Relaxed structures from a DFT study of atomic H adsorbed on Ru(0001) precovered with 1.9 acac per nm²

They can include metastable forms and reference structures, such as a clean host or a free molecule. Learned potentials proposed many of the starting structures, and made any amorphous part.

A slab (C15H22O6Ru100), relaxed in rev-vdW-DF2 with the first 50 atoms held:
143
Lattice="13.5531 0 0 -6.7765 11.7373 0 0 0 25" pbc="T T F"
Ru 0 1.565 6
Ru 2.711 1.565 6
Ru 5.421 1.565 6
Ru 8.132 1.565 6
Ru 10.842 1.565 6
Ru -1.355 3.912 6
Ru 1.355 3.912 6
Ru 4.066 3.912 6
Ru 6.777 3.912 6
Ru 9.487 3.912 6
Ru -2.711 6.26 6
Ru 0 6.26 6
Ru 2.711 6.26 6
Ru 5.421 6.26 6
Ru 8.132 6.26 6
Ru -4.066 8.607 6
Ru -1.355 8.607 6
Ru 1.355 8.607 6
Ru 4.066 8.607 6
Ru 6.776 8.607 6
Ru -5.421 10.955 6
Ru -2.711 10.955 6
Ru 0 10.955 6
Ru 2.711 10.955 6
Ru 5.421 10.955 6
Ru 1.355 0.782 8.138
Ru 4.066 0.782 8.138
Ru 6.777 0.782 8.138
Ru 9.487 0.782 8.138
Ru 12.198 0.782 8.138
Ru 0 3.13 8.138
Ru 2.711 3.13 8.138
Ru 5.421 3.13 8.138
Ru 8.132 3.13 8.138
Ru 10.843 3.13 8.138
Ru -1.355 5.477 8.138
Ru 1.355 5.477 8.138
Ru 4.066 5.477 8.138
Ru 6.777 5.477 8.138
Ru 9.487 5.477 8.138
Ru -2.711 7.825 8.138
Ru 0 7.825 8.138
Ru 2.711 7.825 8.138
Ru 5.421 7.825 8.138
Ru 8.132 7.825 8.138
Ru -4.066 10.172 8.138
Ru -1.355 10.172 8.138
Ru 1.355 10.172 8.138
Ru 4.066 10.172 8.138
Ru 6.777 10.172 8.138
Ru -0.005 1.566 10.241
Ru 4.067 8.608 10.246
Ru 0 10.944 10.242
Ru 5.419 1.545 10.266
Ru 2.714 1.561 10.268
Ru 8.128 1.561 10.276
Ru 10.846 1.575 10.271
Ru -1.368 3.901 10.264
Ru 1.339 3.929 10.277
Ru 4.068 3.918 10.284
Ru 6.768 3.923 10.277
Ru 9.488 3.909 10.279
Ru -2.707 6.252 10.292
Ru -0.01 6.256 10.287
Ru 2.72 6.268 10.271
Ru 5.413 6.268 10.265
Ru 8.122 6.261 10.284
Ru -4.068 8.613 10.285
Ru -1.359 8.607 10.269
Ru 1.346 8.598 10.267
Ru 6.773 8.608 10.265
Ru -5.42 10.937 10.271
Ru -2.703 10.954 10.267
Ru 2.703 10.963 10.26
Ru 5.422 10.959 10.259
Ru 1.325 0.782 12.296
Ru 5.4 3.048 12.333
Ru 2.651 3.101 12.299
Ru 8.095 3.163 12.308
Ru 9.42 5.497 12.344
Ru -2.701 7.8 12.345
Ru -0.03 7.823 12.327
Ru 8.143 7.868 12.342
Ru 1.389 10.173 12.311
Ru 4.067 10.177 12.3
Ru 6.774 10.175 12.326
Ru 12.228 0.743 12.403
Ru 6.809 0.755 12.391
Ru 9.486 0.804 12.354
Ru 0.051 3.102 12.4
Ru 6.728 5.446 12.364
Ru -1.374 5.451 12.374
Ru 1.403 5.501 12.35
Ru 2.695 7.887 12.393
Ru 5.436 7.887 12.407
Ru -1.307 10.121 12.401
Ru -4.071 10.194 12.373
Ru 3.995 0.825 12.47
Ru 10.75 3.168 12.476
Ru 4.042 5.41 12.458
H -4.071 7.049 13.441
O 10.262 1.82 14.081
O 4.901 1.909 14.082
O -1.853 4.207 14.074
O 5.45 5.641 14.067
O 2.675 5.684 14.093
O -3.23 11.219 14.07
C 6.056 1.176 14.367
C 11.467 1.183 14.373
C -0.877 1.985 14.446
C -0.726 3.438 14.374
C 5.403 6.998 14.374
C 2.771 7.05 14.365
C -2.009 10.614 14.374
C 4.101 7.645 14.451
C -0.824 11.465 14.46
H -0.05 1.492 14.966
H 7.17 2.92 14.981
H 0.721 7.306 15.015
H 4.119 8.605 14.973
H 0.017 10.997 14.98
H 3.742 11.102 15.033
H 7.443 7.069 15.077
H -2.91 8.787 15.094
H 0.353 5.117 15.17
C 6.981 1.89 15.327
C 11.306 0.059 15.374
H 7.946 1.372 15.41
C 0.149 4.073 15.429
C 6.445 7.409 15.391
C 1.741 7.538 15.363
C -2.144 9.514 15.404
H 1.111 3.548 15.516
H 6.47 8.501 15.508
H 1.819 8.627 15.494
H -1.193 8.982 15.537
H 5.469 11.239 15.491
H 6.509 1.949 16.325
H 1.899 7.045 16.34
H 11.006 0.473 16.354
H -0.369 4.043 16.404
H 6.211 6.946 16.367
H -2.449 9.951 16.373

A slab (C15H22O6Ru100), relaxed in rev-vdW-DF2 with the first 50 atoms held:
143
Lattice="13.5531 0 0 -6.7765 11.7373 0 0 0 25" pbc="T T F"
Ru 0 1.565 6
Ru 2.711 1.565 6
Ru 5.421 1.565 6
Ru 8.132 1.565 6
Ru 10.842 1.565 6
Ru -1.355 3.912 6
Ru 1.355 3.912 6
Ru 4.066 3.912 6
Ru 6.777 3.912 6
Ru 9.487 3.912 6
Ru -2.711 6.26 6
Ru 0 6.26 6
Ru 2.711 6.26 6
Ru 5.421 6.26 6
Ru 8.132 6.26 6
Ru -4.066 8.607 6
Ru -1.355 8.607 6
Ru 1.355 8.607 6
Ru 4.066 8.607 6
Ru 6.776 8.607 6
Ru -5.421 10.955 6
Ru -2.711 10.955 6
Ru 0 10.955 6
Ru 2.711 10.955 6
Ru 5.421 10.955 6
Ru 1.355 0.782 8.138
Ru 4.066 0.782 8.138
Ru 6.777 0.782 8.138
Ru 9.487 0.782 8.138
Ru 12.198 0.782 8.138
Ru 0 3.13 8.138
Ru 2.711 3.13 8.138
Ru 5.421 3.13 8.138
Ru 8.132 3.13 8.138
Ru 10.843 3.13 8.138
Ru -1.355 5.477 8.138
Ru 1.355 5.477 8.138
Ru 4.066 5.477 8.138
Ru 6.777 5.477 8.138
Ru 9.487 5.477 8.138
Ru -2.711 7.825 8.138
Ru 0 7.825 8.138
Ru 2.711 7.825 8.138
Ru 5.421 7.825 8.138
Ru 8.132 7.825 8.138
Ru -4.066 10.172 8.138
Ru -1.355 10.172 8.138
Ru 1.355 10.172 8.138
Ru 4.066 10.172 8.138
Ru 6.777 10.172 8.138
Ru 5.421 1.564 10.243
Ru -1.35 3.916 10.241
Ru -4.062 8.606 10.244
Ru 0.017 1.573 10.274
Ru 2.705 1.575 10.275
Ru 8.117 1.573 10.261
Ru 10.837 1.556 10.276
Ru 1.351 3.925 10.276
Ru 4.064 3.915 10.282
Ru 6.778 3.898 10.272
Ru 9.475 3.917 10.269
Ru -2.704 6.264 10.259
Ru 0.009 6.256 10.265
Ru 2.707 6.265 10.287
Ru 5.432 6.272 10.286
Ru 8.122 6.262 10.275
Ru -1.34 8.615 10.27
Ru 1.353 8.609 10.28
Ru 4.078 8.605 10.28
Ru 6.788 8.619 10.266
Ru -5.422 10.942 10.269
Ru -2.707 10.956 10.262
Ru 0.006 10.958 10.263
Ru 2.715 10.961 10.283
Ru 5.431 10.956 10.28
Ru 1.341 0.732 12.343
Ru 4.059 0.795 12.306
Ru 12.174 0.829 12.33
Ru 10.87 3.156 12.299
Ru 4.107 5.537 12.318
Ru 9.536 5.507 12.31
Ru -2.7 7.833 12.303
Ru 2.761 7.87 12.326
Ru 1.348 10.149 12.323
Ru -1.342 10.161 12.323
Ru 4.016 10.201 12.341
Ru 6.729 0.74 12.397
Ru 9.472 0.824 12.386
Ru -0.047 3.108 12.4
Ru 5.373 3.11 12.389
Ru 2.695 3.155 12.363
Ru 6.806 5.423 12.351
Ru -1.401 5.475 12.402
Ru 0.038 7.831 12.367
Ru 8.198 7.78 12.4
Ru 5.429 7.857 12.377
Ru -3.995 10.156 12.395
Ru 8.191 3.189 12.484
Ru 1.445 5.528 12.471
Ru 6.737 10.234 12.462
H 10.832 0.022 13.432
O 8.635 1.851 14.083
O 1.877 4.194 14.085
O 7.244 4.239 14.106
O 0.518 6.625 14.071
O 6.281 8.891 14.056
O -5.887 11.294 14.096
C 7.43 1.218 14.376
C 6.097 3.486 14.366
C 0.646 3.6 14.376
C -0.541 4.453 14.44
C -0.633 5.902 14.369
C 7.494 8.275 14.37
C -4.859 9.102 14.436
C -4.741 10.55 14.368
C 6.228 2.037 14.454
H 3.258 0.477 15.008
H 5.396 1.549 14.97
H -1.38 3.983 14.961
H 4.837 5.149 14.963
H -1.734 7.63 15.036
H -4.031 8.616 14.959
H 1.591 11.131 15.057
H 1.554 1.825 15.179
H 6.524 6.538 15.183
C 5.132 4.148 15.325
C 7.582 0.096 15.38
C 0.752 2.527 15.432
H 4.215 3.553 15.432
C -1.524 6.601 15.372
C 7.35 7.212 15.432
C -3.811 11.211 15.362
H -0.184 1.958 15.516
H -2.475 6.063 15.493
H 8.266 6.612 15.523
H -2.899 10.612 15.495
H -0.135 11.276 15.487
H 5.609 4.267 16.315
H -4.318 11.32 16.339
H 7.871 0.51 16.363
H 0.979 2.994 16.409
H -1.013 6.654 16.35
H 7.133 7.692 16.404

A slab (C15H22O6Ru100), relaxed in rev-vdW-DF2 with the first 50 atoms held:
143
Lattice="13.5531 0 0 -6.7765 11.7373 0 0 0 25" pbc="T T F"
Ru 0 1.565 6
Ru 2.711 1.565 6
Ru 5.421 1.565 6
Ru 8.132 1.565 6
Ru 10.842 1.565 6
Ru -1.355 3.912 6
Ru 1.355 3.912 6
Ru 4.066 3.912 6
Ru 6.777 3.912 6
Ru 9.487 3.912 6
Ru -2.711 6.26 6
Ru 0 6.26 6
Ru 2.711 6.26 6
Ru 5.421 6.26 6
Ru 8.132 6.26 6
Ru -4.066 8.607 6
Ru -1.355 8.607 6
Ru 1.355 8.607 6
Ru 4.066 8.607 6
Ru 6.776 8.607 6
Ru -5.421 10.955 6
Ru -2.711 10.955 6
Ru 0 10.955 6
Ru 2.711 10.955 6
Ru 5.421 10.955 6
Ru 1.355 0.782 8.138
Ru 4.066 0.782 8.138
Ru 6.777 0.782 8.138
Ru 9.487 0.782 8.138
Ru 12.198 0.782 8.138
Ru 0 3.13 8.138
Ru 2.711 3.13 8.138
Ru 5.421 3.13 8.138
Ru 8.132 3.13 8.138
Ru 10.843 3.13 8.138
Ru -1.355 5.477 8.138
Ru 1.355 5.477 8.138
Ru 4.066 5.477 8.138
Ru 6.777 5.477 8.138
Ru 9.487 5.477 8.138
Ru -2.711 7.825 8.138
Ru 0 7.825 8.138
Ru 2.711 7.825 8.138
Ru 5.421 7.825 8.138
Ru 8.132 7.825 8.138
Ru -4.066 10.172 8.138
Ru -1.355 10.172 8.138
Ru 1.355 10.172 8.138
Ru 4.066 10.172 8.138
Ru 6.777 10.172 8.138
Ru 4.065 3.902 10.248
Ru 2.713 10.952 10.236
Ru 0.003 1.553 10.286
Ru 2.719 1.561 10.266
Ru 5.414 1.561 10.27
Ru 8.125 1.56 10.273
Ru 10.845 1.563 10.277
Ru -1.361 3.902 10.28
Ru 1.353 3.901 10.26
Ru 6.779 3.907 10.267
Ru 9.485 3.921 10.284
Ru -2.717 6.251 10.28
Ru -0.002 6.26 10.28
Ru 2.703 6.258 10.267
Ru 5.437 6.266 10.27
Ru 8.142 6.252 10.282
Ru -4.069 8.593 10.273
Ru -1.353 8.591 10.279
Ru 1.362 8.605 10.269
Ru 4.059 8.608 10.272
Ru 6.768 8.602 10.28
Ru 5.424 10.942 10.264
Ru -5.423 10.956 10.28
Ru -2.717 10.952 10.281
Ru 0.004 10.955 10.28
Ru 9.465 0.799 12.315
Ru -0.009 3.121 12.333
Ru 8.143 3.107 12.323
Ru 10.828 3.081 12.348
Ru 1.371 5.414 12.308
Ru 4.076 5.442 12.297
Ru 6.746 5.444 12.317
Ru -2.704 7.826 12.349
Ru 0.064 7.82 12.341
Ru 5.373 7.817 12.35
Ru -4.077 10.133 12.311
Ru -1.358 10.135 12.303
Ru 6.79 10.198 12.315
Ru 1.386 0.75 12.373
Ru 6.753 0.773 12.36
Ru 12.204 0.759 12.351
Ru 2.692 3.173 12.408
Ru 5.438 3.175 12.418
Ru -1.315 5.434 12.352
Ru 9.466 5.45 12.442
Ru 8.095 7.836 12.356
Ru 1.356 10.198 12.387
Ru 4.07 10.22 12.391
Ru 4.074 0.679 12.466
Ru 2.701 7.735 12.47
H 12.19 2.322 13.437
O 2.681 0.942 14.076
O 5.465 0.92 14.081
O 1.308 7.977 14.095
O 4.098 8.009 14.084
H -0.865 5.558 14.291
C 2.758 2.302 14.374
C 5.395 2.282 14.374
O -2.775 7.59 14.389
C 1.372 9.345 14.368
C 4.009 9.373 14.37
C 4.082 2.912 14.457
C -2.981 6.288 14.451
O 7.918 7.706 14.458
C 2.682 9.973 14.465
C 9.237 5.721 14.655
C -1.802 5.481 14.941
H 7.442 2.415 15.046
H 4.088 3.872 14.981
H -0.7 9.446 14.972
H 6.063 9.513 15.029
H 2.672 10.942 14.974
H 0.725 2.429 15.085
H -2.03 4.425 15.12
C 8.17 6.619 15.051
H 9.235 4.753 15.164
C 0.285 9.804 15.316
C 1.733 2.738 15.399
C 6.434 2.705 15.387
C 5.06 9.83 15.358
H 0.252 10.899 15.385
H 1.745 3.83 15.522
H 6.41 3.792 15.53
H 5.054 10.924 15.462
H -1.431 5.962 15.865
H 6.274 6.283 15.979
C 7.338 6.327 16.269
H 0.464 9.381 16.322
H 4.864 9.374 16.347
H 6.235 2.21 16.356
H 1.958 2.262 16.371
H 7.632 5.399 16.774
H 7.441 7.171 16.969

A slab (C15H22O6Ru100), relaxed in rev-vdW-DF2 with the first 50 atoms held:
143
Lattice="13.5531 0 0 -6.7765 11.7373 0 0 0 25" pbc="T T F"
Ru 0 1.565 6
Ru 2.711 1.565 6
Ru 5.421 1.565 6
Ru 8.132 1.565 6
Ru 10.842 1.565 6
Ru -1.355 3.912 6
Ru 1.355 3.912 6
Ru 4.066 3.912 6
Ru 6.777 3.912 6
Ru 9.487 3.912 6
Ru -2.711 6.26 6
Ru 0 6.26 6
Ru 2.711 6.26 6
Ru 5.421 6.26 6
Ru 8.132 6.26 6
Ru -4.066 8.607 6
Ru -1.355 8.607 6
Ru 1.355 8.607 6
Ru 4.066 8.607 6
Ru 6.776 8.607 6
Ru -5.421 10.955 6
Ru -2.711 10.955 6
Ru 0 10.955 6
Ru 2.711 10.955 6
Ru 5.421 10.955 6
Ru 1.355 0.782 8.138
Ru 4.066 0.782 8.138
Ru 6.777 0.782 8.138
Ru 9.487 0.782 8.138
Ru 12.198 0.782 8.138
Ru 0 3.13 8.138
Ru 2.711 3.13 8.138
Ru 5.421 3.13 8.138
Ru 8.132 3.13 8.138
Ru 10.843 3.13 8.138
Ru -1.355 5.477 8.138
Ru 1.355 5.477 8.138
Ru 4.066 5.477 8.138
Ru 6.777 5.477 8.138
Ru 9.487 5.477 8.138
Ru -2.711 7.825 8.138
Ru 0 7.825 8.138
Ru 2.711 7.825 8.138
Ru 5.421 7.825 8.138
Ru 8.132 7.825 8.138
Ru -4.066 10.172 8.138
Ru -1.355 10.172 8.138
Ru 1.355 10.172 8.138
Ru 4.066 10.172 8.138
Ru 6.777 10.172 8.138
Ru 10.846 1.552 10.245
Ru -1.346 3.92 10.249
Ru -0.012 1.568 10.272
Ru 2.713 1.571 10.278
Ru 5.42 1.565 10.289
Ru 8.13 1.556 10.276
Ru 1.349 3.905 10.275
Ru 4.066 3.914 10.275
Ru 6.771 3.902 10.275
Ru 9.471 3.911 10.252
Ru 8.125 6.243 10.27
Ru -2.716 6.259 10.27
Ru 0.011 6.268 10.275
Ru 2.712 6.263 10.281
Ru 5.429 6.262 10.272
Ru -4.053 8.611 10.257
Ru -1.353 8.612 10.271
Ru 1.353 8.607 10.284
Ru 4.073 8.605 10.278
Ru 6.766 8.609 10.257
Ru 5.406 10.944 10.277
Ru -5.419 10.957 10.271
Ru -2.709 10.96 10.3
Ru -0.001 10.953 10.285
Ru 2.709 10.951 10.281
Ru 1.362 0.82 12.312
Ru 9.498 0.793 12.316
Ru 8.149 3.118 12.311
Ru 10.82 3.114 12.301
Ru 2.709 3.167 12.319
Ru 5.409 3.165 12.33
Ru -1.403 5.521 12.34
Ru 4.04 5.459 12.323
Ru -2.7 7.836 12.31
Ru -0.01 7.8 12.341
Ru 2.717 7.824 12.345
Ru 8.153 7.828 12.295
Ru 4.057 10.165 12.322
Ru 6.824 10.183 12.328
Ru 4.04 0.81 12.371
Ru 6.798 0.81 12.421
Ru 12.177 0.776 12.366
Ru -0.015 3.132 12.418
Ru 1.381 5.473 12.35
Ru 6.777 5.468 12.387
Ru 9.553 5.464 12.373
Ru 5.429 7.818 12.448
Ru -4.128 10.153 12.376
Ru -1.361 10.152 12.359
Ru 1.405 10.161 12.365
H 1.357 7.025 13.442
O -2.519 5.08 14.087
O -5.542 9.843 14.073
C 11.216 3.698 14.32
C 7.841 8.455 14.312
O 12.342 0.989 14.386
O 6.631 5.745 14.407
H 1.577 9.65 14.36
O -1.153 10.251 14.412
O 4.118 0.872 14.471
C -0.886 3.372 14.485
C 6.392 8.143 14.488
C 6.518 0.755 14.633
C -0.406 2.032 14.573
C 5.87 6.824 14.61
C -0.135 11.056 14.559
H 1.446 0.882 14.702
C 5.246 1.433 14.737
H 5.798 8.945 14.95
H -0.272 4.146 14.965
H 4.008 5.761 14.96
H 7.364 1.284 15.079
H 9.227 3.463 15.128
H -3.712 8.206 15.094
C 1.142 10.431 15.057
C 0.907 1.698 15.234
H 4.302 3.311 15.204
H 1.575 2.566 15.315
H 6.096 3.39 15.256
H 1.924 11.158 15.3
H 10.334 2.081 15.441
C 10.262 3.176 15.375
C 4.609 6.574 15.404
H 8.739 6.834 15.421
C 8.806 7.928 15.352
C 5.217 2.759 15.457
H 3.982 7.473 15.474
H 0.889 9.818 15.941
H 0.7 1.29 16.24
H 8.57 8.369 16.339
H 10.517 3.611 16.36
H 4.901 6.254 16.421
H 5.197 2.541 16.541
